Relaxed structures from a DFT study of a Si dangling bond (backed by three Si, a model of the Pb1 centre) near the interface of SiO2 on Si(001)

They can include metastable forms and reference structures, such as a clean host or a free molecule. Learned potentials proposed many of the starting structures, and made any amorphous part.

A reaction's end (ClH5O86Si166), relaxed in r2SCAN:
258
Lattice="12.1738 0 0 0 12.1738 0 -0.3008 0.1299 29.8115" pbc="T T T"
O 0.928 8.326 0.025
O 5.967 6.088 0.101
Si 9.369 11.272 0.141
O 3.84 1.384 0.241
Si 2.437 8.933 0.378
Si 2.285 0.926 0.548
O 10.425 10.111 0.506
Si 4.479 5.561 0.63
Si 5.317 1.921 0.722
Si 11.924 3.917 0.735
Si 7.453 6.641 0.663
Si 11.696 7.681 0.655
Si 7.141 10.646 0.799
Si 9.574 3.301 0.889
O 9.901 0.339 1.018
Si 2.345 10.977 1.667
Si 3.511 7.346 1.817
Si 10.909 9.445 1.949
Si 1.132 2.442 1.953
Si 8.418 4.987 2.025
Si 12.098 5.872 1.994
Si 7.2 8.592 1.963
Si 6.141 0.149 2.058
Si 4.832 3.75 2.068
Si 9.682 1.424 2.232
Si 0.534 10.426 3.167
Si 4.171 11.571 3.177
Si 2.931 3.153 3.319
Si 1.765 6.651 3.262
Si 5.312 8.018 3.252
Si 6.652 4.305 3.41
Si 10.246 5.563 3.395
Si 9.042 9.116 3.354
Si 7.855 0.741 3.509
Si 11.601 1.801 3.461
Si 3.545 1.237 4.579
Si 1.133 8.559 4.551
Si 4.754 9.813 4.648
Si 10.882 3.694 4.707
Si 2.371 4.93 4.727
Si 5.994 6.192 4.651
Si 8.455 10.98 4.704
Si -0.035 12.12 4.728
Si 7.222 2.533 4.828
Si 9.656 7.355 4.771
Si 1.783 0.624 6.034
Si 5.339 1.851 6.032
Si 4.205 5.539 6.048
Si 11.529 7.983 6.028
Si 2.933 9.164 5.989
Si 6.599 10.382 6.029
Si 9.081 3.103 6.112
Si 0.528 4.321 6.056
Si 7.803 6.751 6.07
Si 10.281 11.569 6.066
Si 5.99 0.036 7.391
Si 9.678 1.243 7.413
Si 1.145 2.469 7.381
Si 4.779 3.689 7.395
Si 8.438 4.929 7.437
Si -0.067 6.149 7.402
Si 3.572 7.363 7.391
Si 7.21 8.572 7.423
Si 10.89 9.765 7.434
Si 2.362 10.977 7.393
Si 7.829 0.649 8.745
Si 11.499 1.87 8.759
Si 2.96 3.089 8.752
Si 6.604 4.285 8.771
Si 10.279 5.541 8.767
Si 1.758 6.736 8.76
Si 5.393 7.949 8.779
Si 9.05 9.156 8.784
Si 0.539 10.403 8.773
Si 4.176 11.584 8.759
Si -0.07 0.063 10.13
Si 3.564 1.255 10.103
Si 7.236 2.469 10.124
Si 10.9 3.705 10.12
Si 2.375 4.909 10.124
Si 5.99 6.104 10.146
Si 1.129 8.558 10.107
Si 4.789 9.775 10.128
Si 8.439 11.007 10.111
Si 9.643 7.32 10.152
Si 1.75 0.668 11.494
Si 5.395 1.852 11.455
Si 9.065 3.112 11.477
Si 0.571 4.286 11.485
Si 4.172 5.504 11.531
Si 7.819 6.688 11.52
Si 11.485 7.937 11.473
Si 2.953 9.146 11.456
Si 6.614 10.403 11.472
Si 10.262 11.634 11.467
Si 5.998 0.055 12.838
Si 9.682 1.304 12.831
Si -0.03 6.109 12.823
Si 7.19 8.556 12.801
Si 10.835 9.776 12.782
Si 2.335 10.968 12.782
Si 1.189 2.49 12.902
Si 4.809 3.644 12.857
Si 8.449 4.872 12.93
Si 3.534 7.355 12.867
Si 8.993 9.204 14.133
Si 0.503 10.33 14.104
Si 4.144 11.556 14.143
Si 7.832 0.751 14.171
Si 11.498 1.905 14.221
Si 10.36 5.516 14.198
Si 5.376 7.984 14.179
Si 3.054 3.015 14.295
Si 6.58 4.229 14.287
Si 1.739 6.702 14.264
Si 9.724 7.406 15.447
Si -0.097 12.158 15.431
Si 5.977 6.165 15.499
Si 8.372 11.071 15.451
Si 3.595 1.105 15.638
Si 10.927 3.712 15.646
Si 2.507 4.892 15.611
Si 1.051 8.55 15.575
Si 4.775 9.786 15.566
Si 7.152 2.396 15.755
Si 7.945 6.591 16.657
Si 10.283 11.445 16.738
Si 1.78 0.108 16.816
Si 2.831 9.356 16.836
Si 6.443 10.93 16.793
Si 8.891 3.555 16.894
Si 0.685 4.324 16.936
Si 11.25 8.467 16.904
Si 5.544 1.053 17.008
Si 4.307 5.571 17.025
O 8.296 5.066 17.141
O 10.735 9.964 17.274
O 2.325 10.826 17.339
O 0.394 5.787 17.591
H 4.799 4.347 17.727
H 10.039 0.16 17.905
O 7.844 7.627 17.913
O 1.268 0.776 18.209
O 1.047 3.365 18.211
O 3.064 8.423 18.179
O 6.884 10.16 18.19
O 9.232 3.099 18.432
O 11.345 7.846 18.413
Si 4.139 7.295 18.663
Si 11.713 6.342 18.844
Si 7.025 8.672 18.822
O 10.375 5.465 18.995
O 5.533 8.07 18.972
Si 1.593 2.102 19.057
Si 4.615 1.351 19.206
O 3.206 2.198 19.247
Si 9.676 4.142 19.601
O 4.332 12.021 19.793
O 3.713 6.697 20.136
O 5.633 2.131 20.2
O 0.439 6.315 20.165
O 7.833 8.798 20.211
O 8.409 4.626 20.45
O 0.8 1.973 20.463
O 10.774 3.405 20.489
H 2.142 10.992 20.567
O 6.067 5.693 20.787
Si 3.471 11.374 21.033
O 10.597 0.858 21.131
O 8.014 1.468 21.086
H 2.415 7.939 21.114
O 8.716 11.137 21.104
Si 11.542 2.184 21.183
Si 4.707 6.335 21.388
Si 6.561 2.02 21.52
Si 7.269 4.912 21.532
Si 8.13 9.69 21.527
Si 9.117 0.424 21.644
O 4.225 10.076 21.638
Si 0.55 6.898 21.664
O 1.736 7.984 21.796
O 6.733 3.506 22.136
O 11.329 7.607 22.052
O 3.358 0.319 22.2
O 5.083 7.685 22.178
O 4.009 5.225 22.33
O 6.734 9.814 22.322
O 9.219 9.028 22.497
O 5.871 1.055 22.634
O 0.776 5.609 22.617
Si 5.244 9.245 22.566
O 11.77 2.636 22.716
O 7.767 5.837 22.767
O 3.894 2.658 23.149
Si 4.343 1.111 23.201
O 9.967 4.574 23.192
Si 10.404 8.22 23.21
O 9.035 0.486 23.263
Si 3.876 4.2 23.578
Si 10.984 3.496 23.839
Si 8.951 5.648 23.856
O 9.734 7.036 24.1
Si 1.065 5.258 24.16
O 11.305 9.136 24.203
O 4.966 9.411 24.161
O 2.455 4.47 24.289
O 11.327 0.247 24.434
Si 9.864 0.914 24.575
O 4.256 0.432 24.676
O 10.065 2.509 24.721
O -0.099 4.282 24.735
O 5.04 4.457 24.682
O 1.093 6.629 24.994
O 4.822 7.004 25.044
O 1.706 11.981 24.95
O 8.39 5.107 25.263
Si 5.416 8.465 25.403
O 7.042 8.476 25.58
Si 0.23 12.147 25.593
Si 4.945 5.599 25.827
Si 11.174 9.364 25.812
Si 3.096 12.25 25.751
O 9.138 0.424 25.907
O 9.579 9.402 26.053
O -0.254 10.74 26.279
Si 1.087 7.35 26.435
O 2.216 8.507 26.392
O 0.329 1.298 26.566
O 11.838 8.113 26.62
Si 8.06 9.266 26.573
O 2.926 1.364 26.731
Si 7.744 5.093 26.737
O 3.673 5.267 26.747
O 6.271 5.754 26.727
O 7.47 10.767 26.716
O 3.307 10.962 26.7
O 4.757 8.88 26.822
O 7.455 3.582 27.206
Si 3.276 9.424 27.192
Si 8.285 12.09 27.157
Si 1.576 1.915 27.449
O 1.769 3.539 27.593
O 1.377 6.201 27.562
O 7.299 1.061 27.701
O 8.719 5.913 27.745
Si 2.478 5.007 27.791
O 8.154 8.509 28.001
Si 7.305 2.515 28.399
O 9.276 11.697 28.375
Si 8.713 7.189 28.776
O 2.906 9.289 28.763
O 1.296 1.22 28.888
Cl 5.524 10.776 29.016
H -0.142 4.294 29.14
O 5.923 2.578 29.26
O 8.585 2.786 29.344
O 3.158 5.162 29.258
O 10.234 7.447 29.337

A reaction's end (ClH7O86Si166), relaxed in HSE06:
260
Lattice="12.1738 0 0 0 12.1738 0 -0.3008 0.1299 29.8115" pbc="T T T"
O 0.966 8.34 0.049
Si 9.45 11.26 0.144
O 6.001 6.09 0.151
O 3.836 1.481 0.282
Si 2.461 8.98 0.4
Si 2.301 0.953 0.563
Si 4.504 5.559 0.65
O 10.572 10.216 0.615
Si 5.356 1.932 0.737
Si 7.487 6.629 0.721
Si 11.734 7.697 0.687
Si 7.24 10.509 0.734
Si 11.965 3.947 0.814
O 9.823 0.445 0.911
Si 9.627 3.372 0.986
Si 2.367 11 1.705
Si 3.552 7.366 1.82
Si 6.157 0.055 1.931
Si 1.155 2.441 1.987
Si 12.14 5.904 2.045
Si 7.285 8.564 2.042
Si 10.979 9.445 2.017
Si 4.868 3.75 2.096
Si 8.453 5.017 2.114
Si 9.678 1.423 2.218
Si 0.592 10.417 3.228
Si 4.221 11.553 3.166
Si 2.967 3.143 3.339
Si 1.819 6.666 3.287
Si 5.355 8.008 3.272
Si 7.84 0.682 3.447
Si 9.111 9.083 3.414
Si 11.611 1.765 3.454
Si 6.675 4.3 3.451
Si 10.294 5.58 3.451
Si 3.589 1.219 4.577
Si 1.186 8.552 4.595
Si 10.911 3.668 4.706
Si 2.404 4.923 4.737
Si 6.02 6.187 4.679
Si 4.789 9.805 4.657
Si 8.481 10.968 4.703
Si 7.24 2.478 4.803
Si 9.712 7.347 4.841
Si -0.011 12.115 4.755
Si 1.821 0.617 6.036
Si 5.367 1.833 6.036
Si 2.979 9.161 6.013
Si 6.63 10.372 6.035
Si 9.097 3.072 6.092
Si 0.556 4.306 6.055
Si 4.231 5.531 6.067
Si 7.831 6.742 6.093
Si 11.583 7.978 6.072
Si 10.298 11.562 6.075
Si 9.699 1.234 7.416
Si 1.177 2.46 7.38
Si 4.806 3.674 7.396
Si 8.457 4.9 7.428
Si -0.035 6.127 7.415
Si 3.601 7.353 7.407
Si 7.234 8.565 7.434
Si 10.914 9.764 7.448
Si 2.389 10.973 7.402
Si 6.014 12.197 7.396
Si 7.85 0.641 8.746
Si 11.525 1.864 8.752
Si 2.986 3.08 8.752
Si 6.627 4.271 8.769
Si 10.298 5.521 8.759
Si 1.784 6.723 8.768
Si 5.419 7.94 8.789
Si 9.072 9.148 8.79
Si 0.562 10.404 8.778
Si 4.2 11.578 8.763
Si -0.052 0.062 10.127
Si 3.583 1.248 10.102
Si 7.254 2.458 10.123
Si 10.92 3.694 10.114
Si 2.399 4.897 10.124
Si 6.011 6.09 10.142
Si 9.659 7.303 10.142
Si 1.143 8.549 10.1
Si 4.806 9.768 10.127
Si 8.457 11.001 10.11
Si 2.966 9.137 11.446
Si 1.765 0.666 11.488
Si 5.411 1.847 11.451
Si 9.082 3.104 11.469
Si 0.588 4.277 11.476
Si 4.192 5.495 11.526
Si 7.836 6.677 11.512
Si 11.497 7.926 11.46
Si 6.63 10.399 11.466
Si 10.278 11.632 11.459
Si 9.693 1.299 12.823
Si -0.018 6.101 12.808
Si 7.203 8.549 12.784
Si 10.845 9.768 12.763
Si 2.344 10.96 12.764
Si 6.011 12.225 12.829
Si 1.201 2.486 12.895
Si 4.819 3.636 12.851
Si 8.46 4.862 12.919
Si 3.545 7.346 12.852
Si 9.002 9.203 14.111
Si 0.512 10.321 14.081
Si 4.15 11.555 14.121
Si 7.841 0.749 14.16
Si 11.508 1.903 14.208
Si 10.369 5.51 14.179
Si 1.75 6.694 14.246
Si 5.386 7.981 14.155
Si 3.061 3.014 14.287
Si 6.588 4.223 14.274
Si 9.73 7.404 15.419
Si 8.38 11.067 15.432
Si -0.093 12.148 15.405
Si 5.98 6.162 15.475
Si 1.061 8.543 15.548
Si 4.782 9.786 15.533
Si 3.594 1.097 15.617
Si 10.928 3.711 15.629
Si 2.508 4.891 15.601
Si 7.151 2.39 15.741
Si 7.947 6.595 16.625
Si 10.293 11.431 16.714
Si 1.778 0.096 16.793
Si 2.842 9.354 16.802
Si 6.443 10.929 16.761
Si 8.887 3.558 16.871
Si 0.682 4.317 16.922
Si 11.26 8.455 16.873
Si 5.537 1.044 16.986
Si 4.313 5.569 17.004
O 8.297 5.07 17.1
O 10.75 9.951 17.239
O 2.334 10.819 17.305
O 0.399 5.765 17.608
H 4.804 4.346 17.704
H 10.055 0.139 17.886
O 7.844 7.632 17.878
O 3.083 8.419 18.138
O 1.251 0.75 18.187
O 1.036 3.331 18.172
O 6.874 10.154 18.155
O 9.208 3.114 18.414
O 11.348 7.834 18.38
Si 4.147 7.295 18.64
Si 11.7 6.338 18.837
Si 7.026 8.672 18.79
Si 1.564 2.076 19.034
O 10.359 5.468 18.98
O 5.542 8.061 18.95
Si 4.589 1.335 19.185
O 3.175 2.17 19.225
Si 9.647 4.155 19.584
O 4.317 12.008 19.778
O 3.707 6.717 20.116
O 5.595 2.13 20.176
O 0.392 6.321 20.178
O 7.836 8.807 20.176
O 0.75 1.966 20.429
O 8.384 4.653 20.43
O 10.73 3.405 20.478
H 2.124 10.995 20.569
O 6.05 5.727 20.801
Si 3.45 11.398 21.031
O 10.55 0.863 21.122
O 7.964 1.457 21.052
H 2.376 7.923 21.087
O 8.689 11.139 21.095
Si 11.5 2.183 21.163
Si 4.68 6.358 21.383
Si 6.523 2.025 21.492
Si 7.248 4.923 21.52
Si 8.109 9.689 21.501
Si 9.07 0.43 21.626
Si 0.511 6.92 21.668
O 4.197 10.126 21.691
O 1.704 7.998 21.769
O 3.323 0.393 22.146
O 6.711 3.511 22.096
O 11.302 7.64 22.059
O 5.018 7.705 22.195
O 3.974 5.242 22.308
O 6.709 9.797 22.284
O 9.187 9.038 22.486
O 5.832 1.082 22.621
O 0.733 5.647 22.639
Si 5.22 9.261 22.576
O 11.721 2.634 22.697
O 7.744 5.822 22.77
O 8.96 0.515 23.243
Si 4.303 1.145 23.18
O 3.89 2.699 23.188
O 9.948 4.589 23.205
Si 10.363 8.233 23.212
Si 3.851 4.25 23.58
Si 10.951 3.491 23.83
Si 8.924 5.653 23.863
O 9.688 7.05 24.091
Si 1.026 5.265 24.171
O 11.245 9.138 24.225
O 4.99 9.439 24.174
O 2.429 4.508 24.282
O 11.23 0.254 24.43
O 4.184 0.416 24.628
Si 9.783 0.93 24.558
O 10.01 2.518 24.707
O -0.116 4.253 24.722
O 5.011 4.567 24.668
O 1.587 12.136 24.802
O 1.028 6.611 25.041
O 4.793 7.098 25.196
O 8.37 5.133 25.277
Si 5.405 8.563 25.471
Si 0.164 12.188 25.561
Si 2.966 12.268 25.645
O 7.025 8.574 25.674
Si 11.161 9.382 25.829
O 9.061 0.413 25.883
Si 4.919 5.643 25.874
O 9.569 9.462 26.116
O -0.243 10.757 26.241
Si 1.056 7.307 26.491
O 2.262 8.368 26.512
O 2.974 10.895 26.486
O 0.254 1.289 26.6
O 2.83 1.363 26.65
O 11.842 8.145 26.644
Si 8.069 9.305 26.676
Si 7.74 5.102 26.757
O 3.645 5.253 26.768
O 6.258 5.74 26.759
O 4.752 9.108 26.853
O 7.468 10.808 26.921
O 7.476 3.582 27.212
Si 3.205 9.475 27.198
Si 8.4 12.11 27.246
Si 1.529 1.898 27.451
O 1.757 3.514 27.636
O 1.318 6.136 27.6
H 5.779 11.352 27.647
Si 2.462 4.983 27.826
O 8.715 5.927 27.76
O 7.531 1.106 27.894
O 8.184 8.504 28.067
Cl 4.895 12.102 28.216
O 9.448 11.621 28.369
Si 7.395 2.597 28.48
Si 8.74 7.173 28.825
O 2.924 9.434 28.794
O 1.325 1.188 28.894
H -0.137 4.305 29.208
O 6.006 2.64 29.325
O 3.176 5.17 29.276
H 6.205 10.191 29.348
O 8.654 3.015 29.382
O 10.258 7.452 29.383

A reaction's end (ClH7O86Si166), relaxed in HSE06:
260
Lattice="12.1738 0 0 0 12.1738 0 -0.3008 0.1299 29.8115" pbc="T T T"
O 0.924 8.33 0.06
O 6.033 5.91 0.189
Si 9.371 11.287 0.163
O 3.844 1.374 0.293
Si 2.429 8.946 0.395
O 10.42 10.126 0.531
Si 2.288 0.925 0.578
Si 4.495 5.507 0.662
Si 7.473 6.593 0.707
Si 11.689 7.689 0.68
Si 5.325 1.9 0.763
Si 11.925 3.916 0.78
Si 7.132 10.668 0.8
Si 9.582 3.302 0.935
O 9.888 0.344 1.054
Si 2.34 10.977 1.701
Si 3.525 7.335 1.807
Si 7.184 8.587 1.946
Si 1.131 2.434 1.986
Si 12.098 5.88 2.02
Si 10.901 9.453 1.969
Si 6.145 0.139 2.108
Si 4.822 3.719 2.115
Si 8.442 4.976 2.085
Si 9.677 1.424 2.268
Si 0.53 10.424 3.191
Si 4.167 11.564 3.206
Si 1.778 6.65 3.267
Si 5.309 8.016 3.256
Si 2.923 3.138 3.357
Si 6.65 4.301 3.438
Si 10.262 5.565 3.435
Si 9.022 9.118 3.354
Si 7.854 0.743 3.55
Si 11.6 1.795 3.487
Si 3.541 1.226 4.608
Si 1.137 8.554 4.56
Si 10.889 3.689 4.732
Si 2.37 4.931 4.741
Si 5.992 6.194 4.66
Si 4.751 9.803 4.663
Si 8.451 10.973 4.722
Si 9.648 7.365 4.783
Si -0.039 12.114 4.751
Si 7.218 2.535 4.859
Si 11.527 7.986 6.034
Si 2.93 9.159 6
Si 6.594 10.376 6.041
Si 1.778 0.617 6.054
Si 5.334 1.847 6.051
Si 9.083 3.104 6.13
Si 0.532 4.32 6.073
Si 4.205 5.54 6.058
Si 7.8 6.752 6.079
Si 10.276 11.562 6.082
Si 5.987 0.031 7.401
Si 9.674 1.239 7.421
Si 1.144 2.467 7.392
Si 4.775 3.689 7.402
Si 8.435 4.931 7.445
Si -0.073 6.15 7.407
Si 3.569 7.359 7.4
Si 7.207 8.57 7.432
Si 10.89 9.762 7.444
Si 2.359 10.97 7.404
Si 7.825 0.646 8.749
Si 11.496 1.87 8.762
Si 2.958 3.088 8.758
Si 6.601 4.284 8.772
Si 10.276 5.542 8.771
Si 1.752 6.735 8.762
Si 5.389 7.946 8.784
Si 9.047 9.153 8.788
Si 0.536 10.401 8.78
Si 4.173 11.581 8.764
Si -0.074 0.064 10.129
Si 3.561 1.254 10.103
Si 7.233 2.468 10.122
Si 10.896 3.705 10.118
Si 2.369 4.908 10.123
Si 5.986 6.101 10.145
Si 1.124 8.555 10.107
Si 4.785 9.774 10.128
Si 8.437 11.006 10.11
Si 9.639 7.318 10.154
Si 2.949 9.144 11.45
Si 1.745 0.67 11.49
Si 5.392 1.852 11.45
Si 9.061 3.111 11.471
Si 0.566 4.283 11.48
Si 4.167 5.502 11.525
Si 7.814 6.684 11.516
Si 11.48 7.936 11.469
Si 6.611 10.404 11.466
Si 10.259 11.636 11.462
Si 5.997 0.057 12.828
Si 9.678 1.306 12.823
Si 4.802 3.643 12.849
Si -0.035 6.108 12.812
Si 7.186 8.556 12.787
Si 10.832 9.777 12.771
Si 2.329 10.967 12.769
Si 1.184 2.49 12.896
Si 8.442 4.868 12.922
Si 3.529 7.353 12.855
Si 8.988 9.207 14.114
Si 0.499 10.329 14.09
Si 4.14 11.559 14.122
Si 7.827 0.754 14.16
Si 11.494 1.906 14.212
Si 10.355 5.513 14.183
Si 1.734 6.701 14.248
Si 5.371 7.985 14.159
Si 3.048 3.017 14.286
Si 6.572 4.227 14.275
Si 9.718 7.408 15.42
Si 8.37 11.073 15.432
Si -0.102 12.156 15.416
Si 5.971 6.167 15.477
Si 4.771 9.79 15.535
Si 3.589 1.102 15.617
Si 10.92 3.715 15.633
Si 2.501 4.898 15.597
Si 1.05 8.548 15.554
Si 7.142 2.395 15.742
Si 7.939 6.597 16.629
Si 10.281 11.436 16.719
Si 1.778 0.102 16.797
Si 2.834 9.356 16.809
Si 6.436 10.932 16.762
Si 8.88 3.561 16.875
Si 0.682 4.322 16.922
Si 11.248 8.46 16.875
Si 5.532 1.045 16.989
Si 4.305 5.574 17.003
O 8.288 5.072 17.105
O 10.736 9.954 17.242
O 2.326 10.822 17.309
O 0.395 5.772 17.601
H 4.795 4.348 17.7
H 10.039 0.141 17.892
O 7.842 7.636 17.88
O 3.081 8.421 18.144
O 1.274 0.764 18.193
O 1.054 3.343 18.174
O 6.87 10.159 18.155
O 9.206 3.111 18.415
O 11.336 7.836 18.38
Si 4.149 7.297 18.641
Si 11.698 6.34 18.832
Si 7.027 8.679 18.793
Si 1.591 2.092 19.036
O 10.361 5.462 18.977
O 5.543 8.065 18.951
Si 4.603 1.333 19.197
O 3.201 2.19 19.232
Si 9.661 4.145 19.584
O 4.305 12.016 19.797
O 3.722 6.707 20.115
O 5.635 2.101 20.181
O 0.397 6.326 20.169
O 7.841 8.819 20.175
O 0.786 1.975 20.435
O 8.408 4.637 20.446
O 10.757 3.396 20.461
H 2.118 11.004 20.599
O 6.075 5.714 20.791
Si 3.453 11.386 21.05
O 10.591 0.861 21.127
O 8.005 1.451 21.095
H 2.395 7.938 21.08
O 8.727 11.134 21.113
Si 11.533 2.187 21.162
Si 4.707 6.348 21.373
Si 6.552 2.01 21.508
Si 7.266 4.912 21.526
Si 8.123 9.69 21.507
Si 9.119 0.422 21.651
Si 0.527 6.931 21.654
O 1.703 8.029 21.74
O 4.205 10.094 21.663
O 6.72 3.502 22.102
O 11.313 7.634 22.061
O 3.351 0.342 22.206
O 5.057 7.695 22.176
O 4.006 5.232 22.302
O 6.72 9.811 22.282
O 9.188 9.015 22.492
O 5.859 1.068 22.636
O 0.78 5.66 22.62
Si 5.235 9.252 22.562
O 11.762 2.65 22.691
O 7.758 5.809 22.78
Si 4.335 1.133 23.205
O 3.898 2.68 23.155
O 9.965 4.576 23.202
Si 10.374 8.224 23.216
O 9.049 0.493 23.268
Si 3.877 4.226 23.562
Si 10.992 3.501 23.828
Si 8.942 5.638 23.867
O 9.71 7.034 24.095
Si 1.07 5.282 24.152
O 11.259 9.14 24.219
O 4.991 9.421 24.159
O 2.459 4.498 24.267
O 11.332 0.258 24.451
Si 9.871 0.922 24.581
O 4.243 0.461 24.681
O 10.082 2.514 24.718
O -0.085 4.289 24.71
O 5.04 4.506 24.658
O 1.104 6.632 25.013
O 1.697 12.01 24.955
O 4.802 7.043 25.094
O 8.395 5.1 25.28
Si 5.413 8.501 25.425
O 7.033 8.509 25.629
Si 0.228 12.152 25.612
Si 4.942 5.617 25.831
Si 11.169 9.36 25.829
Si 3.083 12.284 25.754
O 9.146 0.43 25.911
O 9.583 9.385 26.113
O -0.254 10.737 26.278
O 2.223 8.517 26.417
Si 1.103 7.355 26.451
O 0.327 1.286 26.605
O 11.852 8.114 26.625
Si 8.062 9.279 26.624
O 2.918 1.392 26.737
O 6.273 5.769 26.718
O 3.275 10.999 26.704
Si 7.743 5.108 26.752
O 3.685 5.239 26.752
O 4.745 8.957 26.826
O 7.496 10.786 26.765
Si 3.255 9.47 27.207
Si 8.31 12.117 27.18
O 7.442 3.615 27.257
Si 1.573 1.922 27.474
O 1.759 3.546 27.617
O 1.408 6.208 27.574
O 7.337 1.102 27.704
O 8.716 5.941 27.746
Si 2.493 5.002 27.805
O 8.132 8.516 28.05
Si 7.313 2.535 28.437
O 9.294 11.733 28.404
Si 8.709 7.19 28.804
O 2.87 9.361 28.775
O 1.315 1.23 28.916
H 5.409 8.311 28.895
Cl 5.512 11.03 29.028
H -0.148 4.283 29.183
O 5.939 2.551 29.307
O 3.185 5.149 29.266
O 8.588 2.82 29.382
O 10.226 7.453 29.365
H 5.102 8.326 29.568
